Relaxed structures: Mg4SSe2Te

A uniaxial stress strained Mg4SSe2Te along [110]. Positive strain is tensile. Indices refer to the conventional cell of the ordered crystal (P-4m2). The atoms and the rest of the lattice relaxed, so that the only stress is the imposed one.

Mg4SSe2Te (P-4m2), -1.6% uniaxial strain along [110], relaxed in r2SCAN:
{"group": "C222", "cell": {"a": 5.941, "b": 6.067, "c": 11.955}, "sites": [["Mg", "4k", 0.25, 0.25, 0.1461], ["Mg", "4k", 0.25, 0.25, 0.6083], ["S", "2d", 0, 0, 0.5], ["Se", "4j", 0, 0.5, 0.2695], ["Te", "2a", 0, 0, 0]]}

Mg4SSe2Te (P-4m2), -1.6% uniaxial strain along [110], relaxed in PBEsol:
{"group": "C222", "cell": {"a": 5.933, "b": 6.057, "c": 11.902}, "sites": [["Mg", "4k", 0.25, 0.25, 0.1463], ["Mg", "4k", 0.25, 0.25, 0.6079], ["S", "2d", 0, 0, 0.5], ["Se", "4j", 0, 0.5, 0.2698], ["Te", "2a", 0, 0, 0]]}

Mg4SSe2Te (P-4m2), -0.8% uniaxial strain along [110], relaxed in r2SCAN:
{"group": "C222", "cell": {"a": 5.989, "b": 6.051, "c": 11.906}, "sites": [["Mg", "4k", 0.25, 0.25, 0.1463], ["Mg", "4k", 0.25, 0.25, 0.6081], ["S", "2d", 0, 0, 0.5], ["Se", "4j", 0, 0.5, 0.2698], ["Te", "2a", 0, 0, 0]]}

Mg4SSe2Te (P-4m2), -0.8% uniaxial strain along [110], relaxed in PBEsol:
{"group": "C222", "cell": {"a": 5.982, "b": 6.043, "c": 11.848}, "sites": [["Mg", "4k", 0.25, 0.25, 0.1465], ["Mg", "4k", 0.25, 0.25, 0.6076], ["S", "2d", 0, 0, 0.5], ["Se", "4j", 0, 0.5, 0.2701], ["Te", "2a", 0, 0, 0]]}

Mg4SSe2Te (P-4m2), +0.8% uniaxial strain along [110], relaxed in r2SCAN:
{"group": "C222", "cell": {"a": 6.023, "b": 6.085, "c": 11.805}, "sites": [["Mg", "4k", 0.25, 0.25, 0.3923], ["Mg", "4k", 0.25, 0.25, 0.8533], ["S", "2d", 0, 0, 0.5], ["Se", "4j", 0, 0.5, 0.2702], ["Te", "2a", 0, 0, 0]]}

Mg4SSe2Te (P-4m2), +0.8% uniaxial strain along [110], relaxed in PBEsol:
{"group": "C222", "cell": {"a": 6.017, "b": 6.078, "c": 11.738}, "sites": [["Mg", "4k", 0.25, 0.25, 0.3928], ["Mg", "4k", 0.25, 0.25, 0.853], ["S", "2d", 0, 0, 0.5], ["Se", "4j", 0, 0.5, 0.2706], ["Te", "2a", 0, 0, 0]]}

Mg4SSe2Te (P-4m2), +1.6% uniaxial strain along [110], relaxed in r2SCAN:
{"group": "C222", "cell": {"a": 6.01, "b": 6.134, "c": 11.754}, "sites": [["Mg", "4k", 0.25, 0.25, 0.3925], ["Mg", "4k", 0.25, 0.25, 0.8531], ["S", "2d", 0, 0, 0.5], ["Se", "4j", 0, 0.5, 0.2705], ["Te", "2a", 0, 0, 0]]}

Mg4SSe2Te (P-4m2), +1.6% uniaxial strain along [110], relaxed in PBEsol:
{"group": "C222", "cell": {"a": 6.005, "b": 6.126, "c": 11.683}, "sites": [["Mg", "4k", 0.25, 0.25, 0.3931], ["Mg", "4k", 0.25, 0.25, 0.8528], ["S", "2d", 0, 0, 0.5], ["Se", "4j", 0, 0.5, 0.2708], ["Te", "2a", 0, 0, 0]]}

Mg4SSe2Te (P-4m2), +1.6% uniaxial strain along [110], other dimensions held, relaxed in r2SCAN:
{"group": "C222", "cell": {"a": 6.037, "b": 6.134, "c": 11.856}, "sites": [["Mg", "4k", 0.25, 0.25, 0.3922], ["Mg", "4k", 0.25, 0.25, 0.8534], ["S", "2d", 0, 0, 0.5], ["Se", "4j", 0, 0.5, 0.2702], ["Te", "2a", 0, 0, 0]]}

Mg4SSe2Te (P-4m2), +1.6% uniaxial strain along [110], other dimensions held, relaxed in PBEsol:
{"group": "C222", "cell": {"a": 6.03, "b": 6.126, "c": 11.793}, "sites": [["Mg", "4k", 0.25, 0.25, 0.3927], ["Mg", "4k", 0.25, 0.25, 0.8532], ["S", "2d", 0, 0, 0.5], ["Se", "4j", 0, 0.5, 0.2705], ["Te", "2a", 0, 0, 0]]}
